Relaxed structures from a DFT study of these cases:
- the reaction CuI* + Cl* + HI(g) → CuI2* + HCl(g) at a top Cu atom (originally bonded to 4 Cl) on CuCl2(001)
- the reaction CuI2* → Cu vacancy + CuI2(g) at a top Cu atom (originally bonded to 4 Cl) on CuCl2(001)
- the reaction Cu* + 2 Cl* → Cu vacancy + CuCl2(g) at a top Cu atom (originally bonded to 4 Cl) on CuCl2(001)
- the reaction Cu* + 2 Cl* + 2 HI(g) → Cu vacancy + CuI2(g) + 2 HCl(g) at a top Cu atom (originally bonded to 4 Cl) on CuCl2(001)
- the etch reaction CuCl2(s) + 2 HI(g) → CuI2(g) + 2 HCl(g) of bulk CuCl2 (C2/m)
- a top Cu atom (originally bonded to 4 Cl) carrying 1 I (the surface has 1 Cl fewer) on CuCl2(001)
- a top Cu atom (originally bonded to 4 Cl) carrying 2 I (the surface has 2 Cl fewer) on CuCl2(001)

They can include metastable forms and reference structures, such as a clean host or a free molecule. Learned potentials proposed many of the starting structures, and made any amorphous part.

A slab (Cl58Cu30I2, net moment 30 μB), relaxed in r2SCAN+rVV10 with the first 30 atoms held:
90
Lattice="13.0369 0 0 -2.5868 12.7777 0 0 0 27.5" pbc="T T F"
Cl 9.778 0.508 6
Cl 6.129 1.36 6
Cl 2.48 2.212 6.001
Cl 11.868 3.064 6
Cl 8.219 3.916 6
Cl 4.57 4.767 6.001
Cl 0.921 5.619 6
Cl 10.309 6.471 6
Cl 6.66 7.323 6.001
Cl 3.011 8.175 6
Cl -0.638 9.027 6
Cl 8.75 9.879 6
Cl 5.101 10.73 6
Cl 1.452 11.582 6
Cl -2.197 12.434 6.001
Cu 4.473 0.582 7.36
Cu 0.824 1.434 7.36
Cu 10.212 2.286 7.36
Cu 6.563 3.138 7.36
Cu 2.914 3.989 7.36
Cu -0.735 4.841 7.36
Cu 8.653 5.693 7.36
Cu 5.004 6.545 7.36
Cu 1.355 7.397 7.36
Cu 10.743 8.249 7.36
Cu 7.094 9.1 7.36
Cu 3.445 9.952 7.36
Cu -0.204 10.804 7.36
Cu 9.184 11.656 7.36
Cu 5.535 12.508 7.36
Cl 12.203 0.656 8.719
Cl 8.557 1.507 8.722
Cl 4.906 2.36 8.72
Cl 1.26 3.212 8.721
Cl 10.648 4.062 8.722
Cl 6.998 4.914 8.724
Cl 3.351 5.769 8.728
Cl -0.297 6.615 8.724
Cl 9.089 7.469 8.722
Cl 5.458 8.306 8.718
Cl 1.769 9.184 8.703
Cl -1.862 10.027 8.719
Cl 7.523 10.877 8.722
Cl 3.865 11.746 8.703
Cl 0.229 12.582 8.72
I 3.885 9.581 11.569
Cl 4.85 0.293 11.793
Cl 1.214 1.113 11.769
Cl 10.597 1.999 11.834
Cl 6.952 2.833 11.826
Cl 3.306 3.656 11.834
Cl 9.041 5.371 11.83
Cl 11.143 7.919 11.816
Cl 7.56 8.749 11.844
Cl 0.166 10.491 11.792
Cl 9.585 11.342 11.772
Cl 5.963 12.261 11.844
Cl -0.364 4.523 11.852
Cl 1.705 7.012 11.91
Cl 5.393 6.207 12.017
Cu 12.606 0.336 13.133
Cu 8.964 1.223 13.227
Cu 5.301 2.039 13.18
Cu 1.635 2.86 13.159
Cu 11.032 3.75 13.217
Cu 7.399 4.588 13.207
Cu 0.036 6.29 13.244
Cu 9.485 7.154 13.179
Cu 2.098 8.817 13.24
Cu -1.465 9.706 13.171
Cu 7.973 10.561 13.166
Cu 4.288 11.513 13.196
Cu 0.621 12.26 13.157
Cu 3.733 5.353 13.318
Cu 5.916 8.027 13.301
Cl 3.643 1.248 14.53
Cl -0.011 2.082 14.523
Cl 9.92 8.934 14.539
Cl 2.599 10.669 14.488
Cl -1.039 11.494 14.518
Cl 8.388 12.347 14.516
Cl 7.306 0.468 14.601
Cl 9.395 2.979 14.591
Cl 5.772 3.766 14.588
Cl 2.033 4.578 14.59
Cl 11.447 5.504 14.603
Cl 7.883 6.346 14.585
Cl 0.418 8.09 14.606
Cl 6.352 9.845 14.578
I 4.185 7.216 15.069

A slab (Cl58Cu30I2, net moment 30 μB), relaxed in r2SCAN+rVV10 with the first 30 atoms held:
90
Lattice="13.0369 0 0 -2.5868 12.7777 0 0 0 27.5" pbc="T T F"
Cl 9.778 0.508 6
Cl 6.129 1.36 6
Cl 2.48 2.212 6.001
Cl 11.868 3.064 6
Cl 8.219 3.916 6
Cl 4.57 4.767 6.001
Cl 0.921 5.619 6
Cl 10.309 6.471 6
Cl 6.66 7.323 6.001
Cl 3.011 8.175 6
Cl -0.638 9.027 6
Cl 8.75 9.879 6
Cl 5.101 10.73 6
Cl 1.452 11.582 6
Cl -2.197 12.434 6.001
Cu 4.473 0.582 7.36
Cu 0.824 1.434 7.36
Cu 10.212 2.286 7.36
Cu 6.563 3.138 7.36
Cu 2.914 3.989 7.36
Cu -0.735 4.841 7.36
Cu 8.653 5.693 7.36
Cu 5.004 6.545 7.36
Cu 1.355 7.397 7.36
Cu 10.743 8.249 7.36
Cu 7.094 9.1 7.36
Cu 3.445 9.952 7.36
Cu -0.204 10.804 7.36
Cu 9.184 11.656 7.36
Cu 5.535 12.508 7.36
Cl 12.21 0.653 8.723
Cl 8.559 1.506 8.721
Cl 4.912 2.357 8.722
Cl 1.262 3.208 8.722
Cl 10.651 4.06 8.722
Cl 7.001 4.914 8.723
Cl 3.352 5.763 8.723
Cl -0.297 6.615 8.722
Cl 9.1 7.46 8.72
Cl 5.424 8.327 8.707
Cl 1.792 9.172 8.722
Cl -1.859 10.023 8.723
Cl 7.523 10.89 8.709
Cl 3.884 11.726 8.723
Cl 0.234 12.577 8.722
I 7.461 8.802 11.662
Cl 4.857 0.268 11.789
Cl 1.229 1.139 11.796
Cl 10.598 1.968 11.801
Cl 6.945 2.82 11.789
Cl 3.286 3.654 11.797
Cl -0.345 4.522 11.79
Cl 9.071 5.341 11.815
Cl 5.339 6.141 11.847
Cl 1.742 7.082 11.803
Cl 11.173 7.907 11.816
Cl 3.796 9.657 11.817
Cl 0.182 10.494 11.79
Cl 9.646 11.411 11.845
Cl 5.895 12.221 11.82
Cu 12.635 0.397 13.196
Cu 8.927 1.213 13.162
Cu 5.293 2.04 13.156
Cu 1.645 2.897 13.163
Cu 11.038 3.744 13.156
Cu 7.409 4.564 13.176
Cu 3.689 5.398 13.198
Cu 0.087 6.298 13.154
Cu 9.521 7.115 13.194
Cu 2.153 8.869 13.163
Cu -1.432 9.691 13.178
Cu 4.23 11.44 13.166
Cu 0.619 12.267 13.156
Cu 5.743 7.859 13.301
Cu 8.039 10.678 13.297
Cl 7.256 0.451 14.521
Cl 3.637 1.265 14.518
Cl 0.009 2.163 14.546
Cl 9.39 2.967 14.531
Cl 5.737 3.8 14.531
Cl 2.042 4.643 14.548
Cl 11.481 5.512 14.526
Cl 0.523 8.067 14.529
Cl 2.564 10.658 14.523
Cl -1.018 11.482 14.532
Cl 7.881 6.299 14.566
Cl 4.053 7.135 14.615
Cl 9.998 8.882 14.567
Cl 8.418 12.474 14.612
I 6.295 9.756 14.971

A slab (Cl58Cu30I2, net moment 30 μB), relaxed in r2SCAN+rVV10 with the first 30 atoms held:
90
Lattice="13.0369 0 0 -2.5868 12.7777 0 0 0 27.5" pbc="T T F"
Cl 9.778 0.508 6
Cl 6.129 1.36 6
Cl 2.48 2.212 6.001
Cl 11.868 3.064 6
Cl 8.219 3.916 6
Cl 4.57 4.767 6.001
Cl 0.921 5.619 6
Cl 10.309 6.471 6
Cl 6.66 7.323 6.001
Cl 3.011 8.175 6
Cl -0.638 9.027 6
Cl 8.75 9.879 6
Cl 5.101 10.73 6
Cl 1.452 11.582 6
Cl -2.197 12.434 6.001
Cu 4.473 0.582 7.36
Cu 0.824 1.434 7.36
Cu 10.212 2.286 7.36
Cu 6.563 3.138 7.36
Cu 2.914 3.989 7.36
Cu -0.735 4.841 7.36
Cu 8.653 5.693 7.36
Cu 5.004 6.545 7.36
Cu 1.355 7.397 7.36
Cu 10.743 8.249 7.36
Cu 7.094 9.1 7.36
Cu 3.445 9.952 7.36
Cu -0.204 10.804 7.36
Cu 9.184 11.656 7.36
Cu 5.535 12.508 7.36
Cl 12.214 0.648 8.729
Cl 8.563 1.504 8.728
Cl 4.914 2.356 8.726
Cl 1.268 3.205 8.728
Cl 10.655 4.056 8.728
Cl 7.003 4.914 8.728
Cl 3.355 5.765 8.73
Cl -0.293 6.611 8.729
Cl 9.107 7.454 8.719
Cl 5.432 8.32 8.702
Cl 1.768 9.18 8.704
Cl -1.86 10.02 8.728
Cl 7.518 10.893 8.708
Cl 3.87 11.747 8.706
Cl 0.237 12.575 8.728
I 7.553 8.751 11.603
I 3.78 9.647 11.588
Cl 4.804 0.325 11.9
Cl 1.185 1.17 11.95
Cl 6.929 2.838 11.923
Cl 3.256 3.686 11.947
Cl 0.118 10.53 11.903
Cl 9.595 11.441 11.944
Cl 5.929 12.296 11.94
Cl 10.589 2.003 11.962
Cl -0.38 4.527 11.975
Cl 9.073 5.333 11.95
Cl 5.35 6.147 11.955
Cl 1.667 7.026 11.971
Cl 11.18 7.907 11.955
Cu 12.587 0.399 13.339
Cu 8.94 1.241 13.345
Cu 5.273 2.065 13.288
Cu 1.62 2.922 13.329
Cu 11.005 3.762 13.338
Cu 7.382 4.593 13.3
Cu 3.7 5.433 13.341
Cu 9.493 7.14 13.303
Cu 5.763 7.961 13.284
Cu 2.085 8.815 13.32
Cu -1.467 9.711 13.309
Cu 7.947 10.653 13.293
Cu 4.278 11.501 13.293
Cu 0.592 12.288 13.278
Cu 0.036 6.295 13.358
Cl 7.815 6.376 14.648
Cl 6.282 9.776 14.573
Cl 2.615 10.635 14.589
Cl 7.273 0.471 14.696
Cl 3.633 1.269 14.654
Cl -0.012 2.147 14.711
Cl 9.359 3 14.71
Cl 5.719 3.826 14.662
Cl 2.057 4.674 14.711
Cl 11.426 5.525 14.713
Cl 4.122 7.221 14.686
Cl 0.454 8.074 14.726
Cl 9.911 8.932 14.656
Cl -1.04 11.499 14.66
Cl 8.348 12.401 14.705
